Relaxed structures: Fm-3m BaTe(100) on Fd-3m MgIn2S4(100)

5 cells of BaTe(100) on 2 of MgIn2S4(100), with [031] along [001]; the film is strained by −3.0% and −3.0% in the plane and +0.8% along its normal. The learned potential PET-MAD placed the film on the substrate, for up to three pairs of terminations. DFT then relaxed up to 6 Å on each side of the interface, with the rest of the substrate held and the rest of the film rigid, and the same atoms of each slab alone.

The interface (30 Ba, 28 In, 14 Mg, 56 S and 30 Te atoms), relaxed in r2SCAN+rVV10:
158
Lattice="7.6116 7.6116 0 -7.6116 7.6116 0 0 0 53.76" pbc="T T F"
S -1.969 8.127 6.949
S 5.643 8.127 6.949
S 2.024 3.241 7.396
S 2.024 10.852 7.396
In -3.771 9.385 7.721
In 3.841 9.384 7.721
Mg -1.042 7.675 9.087
Mg 6.57 7.675 9.087
In 1.961 3.844 9.838
S -3.677 5.583 9.839
S 3.935 5.583 9.839
In 1.961 11.455 9.838
S -0.015 5.63 10.093
S -0.015 13.241 10.093
S -0.105 2.088 10.201
S -0.105 9.7 10.201
S -3.714 9.556 10.255
S 3.897 9.556 10.255
In -1.958 3.881 10.453
In -1.958 11.492 10.453
Mg -3.769 7.392 11.495
Mg 3.842 7.392 11.495
S 1.859 3.845 12.583
S 1.859 11.456 12.583
In 0.074 1.936 12.784
In 0.106 5.737 12.777
In 0.074 9.547 12.784
In 0.106 13.349 12.777
S -1.71 3.853 12.929
S -5.771 7.635 12.865
S -1.729 7.595 12.859
S 1.84 7.635 12.865
S 5.882 7.595 12.859
S -1.71 11.465 12.929
Mg -3.806 3.806 14.135
Mg 3.806 3.806 14.135
S 0 1.8 15.408
S 0 5.811 15.408
S 0 9.412 15.408
S 0 13.423 15.408
In -5.709 7.612 15.481
In -1.903 7.612 15.481
In 1.903 7.612 15.481
In 5.709 7.612 15.481
S -3.806 5.812 15.554
S 3.806 5.811 15.554
S -3.806 9.412 15.554
S 3.806 9.412 15.554
Mg 0 3.806 16.826
Mg 0 11.417 16.826
S -5.606 7.612 18.099
S -2.006 7.612 18.099
S 2.006 7.612 18.099
S 5.606 7.612 18.099
S -2.006 3.806 18.245
S 2.006 3.806 18.245
In -3.806 5.709 18.172
In 3.806 5.709 18.172
In -3.806 9.514 18.172
In 3.806 9.514 18.172
S -2.006 11.417 18.245
S 2.006 11.417 18.245
Mg 0 0 19.518
Mg 0 7.612 19.518
S -0.043 9.71 20.71
S -0.027 2.061 20.764
S -3.809 5.602 20.77
S 3.784 5.652 20.794
S 3.795 9.614 20.81
S -3.778 9.702 20.806
In -1.947 3.818 20.899
In 1.863 3.876 20.862
In 1.883 11.473 20.869
In -1.901 11.554 20.901
S -0.081 5.659 21.025
S 0.012 13.304 21.078
Mg -3.652 7.616 22.094
Mg 3.943 7.589 22.262
In -0.05 9.482 23.19
In -0.003 1.858 23.272
S 1.711 3.793 23.412
S 1.774 11.345 23.445
S -1.857 3.734 23.545
S -5.622 7.789 23.536
S -1.751 11.438 23.549
S 1.789 7.742 23.582
In -0.102 5.822 23.665
S 5.886 7.728 23.839
S -1.864 7.803 23.759
In 0.126 13.456 23.825
Mg -3.849 10.274 24.221
Mg 3.724 10.2 24.473
S 0.198 5.733 26.134
In -4.901 7.442 26.215
S 0.852 13.501 26.262
In 1.224 7.885 26.403
S -4.402 9.772 26.453
S 3.127 9.341 26.624
Ba 2.011 11.545 28.827
Te -4.029 6.942 28.974
Ba -0.964 5.439 29.141
Te 0.387 8.553 29.093
Ba -2.658 10.18 29.1
Ba 0.498 0.997 29.187
Ba 3.665 7.111 29.282
Te -1.027 13.117 29.342
Te -2.457 2.528 29.382
Te 2.038 4.112 29.424
Te 2.037 11.595 32.595
Te 0.533 0.938 32.695
Te -1.011 5.562 32.707
Ba -4.066 7.01 32.715
Ba 0.517 8.58 32.745
Te -2.541 10.04 32.669
Ba -1.005 13.107 32.741
Ba 2.038 4.008 32.784
Te 3.558 7.073 32.751
Ba 5.095 10.113 32.77
Ba 0.514 0.953 36.254
Te 2.036 3.997 36.254
Ba -1.008 5.52 36.254
Te -4.053 7.042 36.254
Ba 3.559 7.042 36.254
Te 0.514 8.564 36.254
Ba -2.531 10.087 36.254
Te 5.081 10.087 36.254
Ba 2.036 11.609 36.254
Te -1.008 13.131 36.254
Te 0.514 0.953 39.792
Ba 2.036 3.997 39.792
Te -1.008 5.52 39.792
Ba -4.053 7.042 39.792
Te 3.559 7.042 39.792
Ba 0.514 8.564 39.792
Te -2.531 10.087 39.792
Ba 5.081 10.087 39.792
Te 2.036 11.609 39.792
Ba -1.008 13.131 39.792
Ba 0.517 0.959 43.334
Te 2.042 4.004 43.314
Ba -1.005 5.526 43.334
Te -4.047 7.049 43.314
Ba 3.561 7.048 43.334
Te 0.52 8.571 43.314
Ba -2.528 10.093 43.334
Te 5.087 10.094 43.314
Ba 2.039 11.615 43.334
Te -1.002 13.138 43.314
Te 0.518 0.962 46.846
Ba 2.037 4.006 46.76
Te -1.004 5.529 46.846
Ba -4.052 7.051 46.76
Te 3.563 7.051 46.846
Ba 0.515 8.573 46.76
Te -2.527 10.096 46.846
Ba 5.082 10.095 46.76
Te 2.04 11.618 46.846
Ba -1.007 13.14 46.76

The strained slab of Fm-3m BaTe(100) alone (30 Ba and 30 Te atoms), relaxed in r2SCAN+rVV10:
60
Lattice="7.6116 7.6116 0 -7.6116 7.6116 0 0 0 30.72" pbc="T T F"
Te 2.044 3.994 6.537
Te -4.046 7.037 6.534
Te 0.522 8.562 6.535
Te 5.09 10.083 6.541
Te -1.001 13.128 6.537
Ba 0.522 0.948 6.624
Ba -1.001 5.516 6.623
Ba 3.565 7.039 6.627
Ba -2.524 10.082 6.62
Ba 2.045 11.605 6.628
Ba -4.048 7.042 10.046
Ba 0.518 8.564 10.047
Ba -1.005 13.131 10.048
Te 0.519 0.952 10.073
Ba 2.04 3.997 10.052
Te -1.004 5.52 10.072
Te 3.561 7.042 10.074
Te -2.526 10.087 10.07
Ba 5.086 10.086 10.052
Te 2.041 11.609 10.077
Ba 0.516 0.954 13.595
Te 2.038 3.999 13.595
Ba -1.006 5.521 13.595
Te -4.051 7.043 13.595
Ba 3.561 7.043 13.595
Te 0.516 8.566 13.595
Ba -2.528 10.088 13.595
Te 5.083 10.088 13.595
Ba 2.038 11.61 13.595
Te -1.006 13.133 13.595
Te 0.516 0.954 17.132
Ba 2.038 3.999 17.132
Te -1.006 5.521 17.132
Ba -4.051 7.043 17.132
Te 3.561 7.043 17.132
Ba 0.516 8.566 17.132
Te -2.528 10.088 17.132
Ba 5.083 10.088 17.132
Te 2.038 11.61 17.132
Ba -1.006 13.133 17.132
Ba 0.519 0.96 20.675
Te 2.045 4.005 20.654
Ba -1.003 5.527 20.675
Ba 3.564 7.049 20.675
Te -4.045 7.05 20.654
Te 0.522 8.572 20.654
Ba -2.526 10.094 20.675
Te 5.089 10.095 20.654
Ba 2.041 11.616 20.675
Te -1 13.139 20.654
Ba 2.039 4.007 24.1
Ba -4.05 7.052 24.1
Ba 0.517 8.574 24.1
Ba 5.084 10.097 24.1
Ba -1.005 13.141 24.1
Te 0.52 0.963 24.186
Te -1.002 5.53 24.186
Te 3.565 7.052 24.186
Te -2.525 10.097 24.186
Te 2.042 11.619 24.186
